Relaxed surfaces of LiMgPtGa (P63mc)

Miller indices refer to the conventional cell with roughly a = 4.3 Å, c = 8.1 Å. A slab's termination, or an adsorbate's site, needn't be the most stable one. Unless it was free, the lattice is the bulk crystal's, which may come from another functional.

A (0001) slab (4 Ga, 4 Li, 4 Mg and 4 Pt atoms), relaxed in r2SCAN+rVV10 with the first 6 atoms held:
16
Lattice="4.316 0 0 -2.158 3.7378 0 0 0 29.2806" pbc="T T F"
Pt 0 2.492 12.622
Ga 0 0 12.802
Li 2.158 1.246 13.961
Mg 0 2.492 15.32
Pt 2.158 1.246 16.702
Ga 0 0 16.882
Mg 0 2.492 7.215
Pt 2.158 1.246 8.472
Ga 0 0 8.688
Li 0 2.492 9.889
Mg 2.158 1.246 11.195
Li 0 2.492 18.078
Mg 2.158 1.246 19.412
Pt 0 2.492 20.753
Ga 0 0 20.949
Li 2.158 1.246 22.198
